Relaxed surfaces of Ag5MgBeAl5Te12 (C2)

Miller indices refer to the conventional cell with roughly a = 8.9 Å, b = 11.9 Å, c = 14.0 Å, beta = 108.4°. A slab's termination, or an adsorbate's site, needn't be the most stable one. Unless it was free, the lattice is the bulk crystal's, which may come from another functional.

A (001) slab (5 Ag, 5 Al, 1 Be, 1 Mg and 12 Te atoms), relaxed in r2SCAN with the first 8 atoms held:
24
Lattice="7.5003 0 0 -2.1429 7.1876 0 0 0 25.7821" pbc="T T F"
Te 2.463 0.854 11.7
Al 5.304 7.146 11.838
Ag 2.692 3.684 11.857
Te 5.316 4.551 12.004
Te 6.329 1.147 13.91
Be 6.347 3.648 14.024
Mg 1.657 7.143 14.024
Te 1.238 4.379 14.137
Te 5.196 4.362 6.766
Te 2.746 0.93 7.4
Al 3.24 3.422 8.028
Ag -1.789 6.734 7.979
Ag 5.944 3.832 9.364
Te 1.384 4.499 9.491
Al 1.649 7.117 9.565
Te 6.226 0.909 9.72
Te 5.152 4.465 15.98
Al 2.703 3.59 16.212
Te 2.484 0.912 16.349
Ag 7.017 0.085 16.47
Ag -0.77 3.248 17.845
Al 2.219 6.989 17.831
Te 1.694 4.51 18.447
Te 6.296 0.841 19.035

A (001) slab (10 Ag, 10 Al, 2 Be, 2 Mg and 24 Te atoms), relaxed in r2SCAN:
48
Lattice="8.9646 0 0 0 12.0271 0 0 0 27.8421" pbc="T T F"
Te 2.639 10.16 7.047
Te 6.913 4.552 7.383
Ag 1.036 11.925 8.138
Te 4.656 1.17 8.832
Te 0.316 7.614 8.97
Al 6.52 2.828 9.271
Al 7.078 6.126 9.32
Al 2.393 9.289 9.364
Te 4.472 7.388 9.607
Te 0 1.745 9.75
Ag 2.835 2.651 10.115
Ag 6.97 8.606 10.128
Ag 8.839 6.239 11.4
Ag 4.537 0.405 11.459
Te 6.515 4.466 11.58
Te 2.234 10.658 11.639
Al 8.952 0.08 11.767
Te 2.223 4.603 11.913
Al 4.362 6.09 11.877
Te 6.784 10.652 11.91
Mg 2.156 8.928 13.818
Te 0.283 1.608 13.947
Te 4.264 1.722 13.924
Be 2.206 3.238 13.94
Te 8.67 7.621 13.895
Te 4.689 7.736 13.918
Be 6.747 9.251 13.902
Mg 6.797 2.915 14.024
Te 2.169 4.638 15.932
Te 6.73 10.617 15.929
Al 4.591 0.077 15.965
Al 0.001 6.094 16.075
Te 6.719 4.644 16.204
Te 2.438 10.48 16.262
Ag 0.114 0.225 16.442
Ag 4.416 6.418 16.383
Ag 1.983 2.593 17.714
Ag 6.118 8.665 17.727
Te 8.953 7.758 18.092
Te 4.481 1.374 18.235
Al 1.875 0.112 18.522
Al 6.56 3.275 18.478
Al 2.433 8.841 18.571
Te 8.637 1.601 18.873
Te 4.297 7.183 19.01
Ag 7.917 5.911 19.704
Te 2.04 10.565 20.459
Te 6.314 4.147 20.795

A (20-1) slab (15 Ag, 15 Al, 3 Be, 3 Mg and 36 Te atoms), relaxed in r2SCAN with the first 24 atoms held:
72
Lattice="12.0271 0 0 -6.0136 13.4421 0 0 0 25.938" pbc="T T F"
Te 4.549 4.4 11.708
Te -1.542 8.743 11.682
Te 4.5 13.342 11.689
Al 2.982 2.248 11.804
Ag 9.089 2.314 11.799
Be -2.909 6.723 11.789
Mg 2.94 6.723 11.789
Ag -2.938 11.132 11.779
Al 2.982 11.198 11.774
Te 4.5 0.104 11.889
Te -1.542 4.703 11.895
Te 4.549 9.046 11.87
Te 7.638 6.835 13.804
Ag 0.043 8.887 13.946
Te 1.506 11.28 13.94
Al 6.021 0 14.03
Ag 12.026 0 14.03
Te 1.496 2.353 13.96
Al 0.018 4.536 13.968
Te 7.519 2.162 14.12
Ag 6.056 4.555 14.114
Al 6.031 8.906 14.091
Te -4.518 11.089 14.1
Te 1.625 6.607 14.256
Te -1.487 13.31 6.719
Te 4.506 8.66 6.765
Te -1.482 4.396 6.903
Te 4.634 4.723 7.349
Te 10.628 0.134 7.374
Te -1.314 9.102 7.382
Ag 3.649 2.176 7.91
Be 3.572 6.859 7.869
Ag 3.585 10.917 7.907
Mg -2.563 6.652 8.012
Al -2.478 11.404 8.003
Al 9.516 2.378 8.057
Ag 5.652 8.839 9.223
Te 1.604 6.733 9.346
Ag -0.45 13.326 9.267
Ag -0.234 4.473 9.415
Te 7.399 2.219 9.512
Al 6.047 4.505 9.475
Te -4.583 11.164 9.473
Al -5.972 13.413 9.549
Al 0.1 8.889 9.633
Te 1.481 2.182 9.66
Te 1.447 11.153 9.661
Te 7.514 6.669 9.894
Te -1.491 4.377 16.137
Te 4.394 8.767 16.101
Te -1.583 13.419 16.116
Al 9.022 2.183 16.283
Te 4.33 4.538 16.327
Be 3.109 6.683 16.296
Mg 8.952 6.732 16.288
Al -2.991 11.202 16.251
Te -1.431 9.046 16.352
Te 4.439 13.406 16.371
Ag 2.608 2.212 16.594
Ag 2.67 11.002 16.56
Al 6.416 4.56 17.781
Ag 6.496 8.9 17.838
Al 0.541 0.195 17.86
Ag 0.624 4.395 17.921
Al 0.718 9.102 17.875
Ag 0.513 13.259 17.869
Te 1.829 6.845 18.363
Te 7.617 2.355 18.478
Te -4.348 11.351 18.472
Te 7.654 6.571 18.727
Te 1.513 2.124 19.126
Te 1.586 11.109 19.103

A (111) slab (20 Ag, 20 Al, 4 Be, 4 Mg and 48 Te atoms), relaxed in r2SCAN with the first 36 atoms held:
96
Lattice="15.0005 0 0 -0.5427 17.2374 0 0 0 25.6101" pbc="T T F"
Te 6.081 4.455 10.829
Te 13.582 4.455 10.829
Te 3.577 10.149 10.836
Te 11.077 10.149 10.836
Te 0.7 15.925 10.799
Te 8.2 15.925 10.799
Al 1.059 3.985 11.547
Al 8.56 3.985 11.547
Be 5.968 9.78 11.477
Be 13.468 9.78 11.477
Al 3.18 15.483 11.522
Al 10.68 15.483 11.522
Te 6.999 11.921 12.037
Te 14.5 11.921 12.037
Te 4.887 0.529 12.102
Te 12.388 0.529 12.102
Te 2.258 6.299 12.103
Te 9.758 6.299 12.103
Ag 2.122 11.492 12.805
Ag 9.622 11.492 12.805
Ag -0.001 0 12.925
Ag 7.499 0 12.925
Ag 4.904 5.777 13.003
Ag 12.404 5.777 13.003
Te 5.986 8.304 13.498
Te 13.486 8.304 13.498
Te 3.291 13.909 13.616
Te 10.791 13.909 13.616
Te 1.156 2.431 13.655
Te 8.656 2.431 13.655
Ag 5.936 13.214 14.242
Ag 13.436 13.214 14.242
Ag 3.81 1.825 14.345
Ag 11.31 1.825 14.345
Mg 1.014 7.469 14.357
Mg 8.515 7.469 14.357
Te 13.172 1.343 7.719
Te 5.823 1.743 7.679
Te 3.146 7.475 7.694
Te 10.65 7.463 7.691
Te 0.533 13.148 7.776
Te 8.177 13.097 7.784
Ag 7.524 10.628 8.311
Ag -0.044 10.656 8.295
Ag 4.833 16.497 8.31
Ag 2.731 4.988 8.379
Ag 10.244 4.968 8.358
Ag 0.331 0.615 9.073
Ag 7.912 0.663 9.065
Ag 5.241 6.403 9.081
Ag 12.754 6.391 9.069
Mg 10.339 12.302 9.315
Mg 2.512 12.177 9.368
Te 11.973 14.512 9.423
Te 2.271 2.697 9.584
Te 9.814 2.709 9.629
Te 4.478 14.201 9.552
Te 7.075 8.479 9.723
Te 14.577 8.492 9.707
Al 12.438 2.139 9.97
Al 4.849 2.223 10.042
Al 2.157 8.017 10.026
Al 9.667 8.016 10.018
Al 7.06 13.644 10.09
Al 14.397 13.709 10.108
Te 2.376 9.827 15.032
Te 9.918 9.787 15.044
Te -0.286 15.523 15.11
Te 7.223 15.522 15.108
Te 12.597 4.128 15.217
Te 5.036 4.175 15.257
Al 4.95 9.316 15.699
Al 7.549 3.531 15.77
Al 0.123 3.605 15.784
Al 12.518 9.232 15.77
Al 2.264 15.076 15.761
Al 9.785 15.078 15.764
Al 6.453 0.044 16.436
Al 13.97 0.075 16.429
Te 9.118 5.608 16.39
Al 8.552 11.536 16.354
Al 1.018 11.562 16.399
Te 1.382 5.789 16.547
Be 3.766 5.759 16.459
Be 11.599 5.809 16.486
Te 3.899 0.073 16.599
Te 11.411 0.072 16.612
Te 6.003 11.552 16.576
Te 13.479 11.557 16.568
Ag 7.114 6.959 17.406
Te 7.674 1.846 17.728
Te 0.215 1.86 17.709
Te 12.474 7.572 17.69
Te 4.609 7.655 17.694
Te 2.333 13.307 17.661
Te 9.809 13.298 17.654

A (11-2) slab (10 Ag, 10 Al, 2 Be, 2 Mg and 24 Te atoms), relaxed in r2SCAN with the first 18 atoms held:
48
Lattice="7.5003 0 0 0.529 17.2259 0 0 0 24.8133" pbc="T T F"
Ag 1.667 6.278 10.531
Ag 6.479 0.413 10.608
Mg 4.229 12.009 10.633
Te 2.745 3.807 11.309
Te 5.472 9.555 11.286
Te 0.571 15.206 11.392
Ag 5.356 4.495 12.005
Ag 0.618 10.321 11.99
Ag 3.194 15.863 11.978
Te 6.6 2.136 12.823
Te 1.796 7.911 12.809
Te 4.649 13.649 12.861
Al 1.579 2.745 13.412
Al 4.274 8.511 13.424
Be 7.04 14.195 13.36
Te 2.895 0.529 14.088
Te 5.542 6.314 14.11
Te 0.7 12.162 14.054
Te 3.826 3.421 7.234
Te 1.657 14.945 7.249
Te 6.685 9.283 7.323
Te 2.766 7.58 8.325
Te 0.096 1.696 8.355
Be 1.239 9.384 8.444
Te 5.485 13.191 8.385
Al 5.984 3.696 8.533
Al 3.823 15.181 8.518
Al 5.213 8.093 9.018
Al 2.518 2.3 9.148
Al 0.471 13.736 9.218
Te 1.694 11.422 9.689
Te 6.495 5.829 9.833
Te 3.817 0.058 9.865
Al 3.208 12.491 14.769
Al 5.402 1.079 14.914
Al 0.539 6.851 14.88
Te 7.106 15.917 15.171
Te 1.801 4.521 15.362
Te 4.523 10.277 15.392
Mg 2.292 15.88 15.747
Ag 4.616 4.404 15.843
Ag 7.395 10.206 15.771
Ag 7.271 3.412 16.602
Ag 2.492 9.136 16.602
Ag 5.32 14.733 16.669
Te 0.271 7.917 17.23
Te 2.993 13.671 17.155
Te 5.107 2.102 17.264
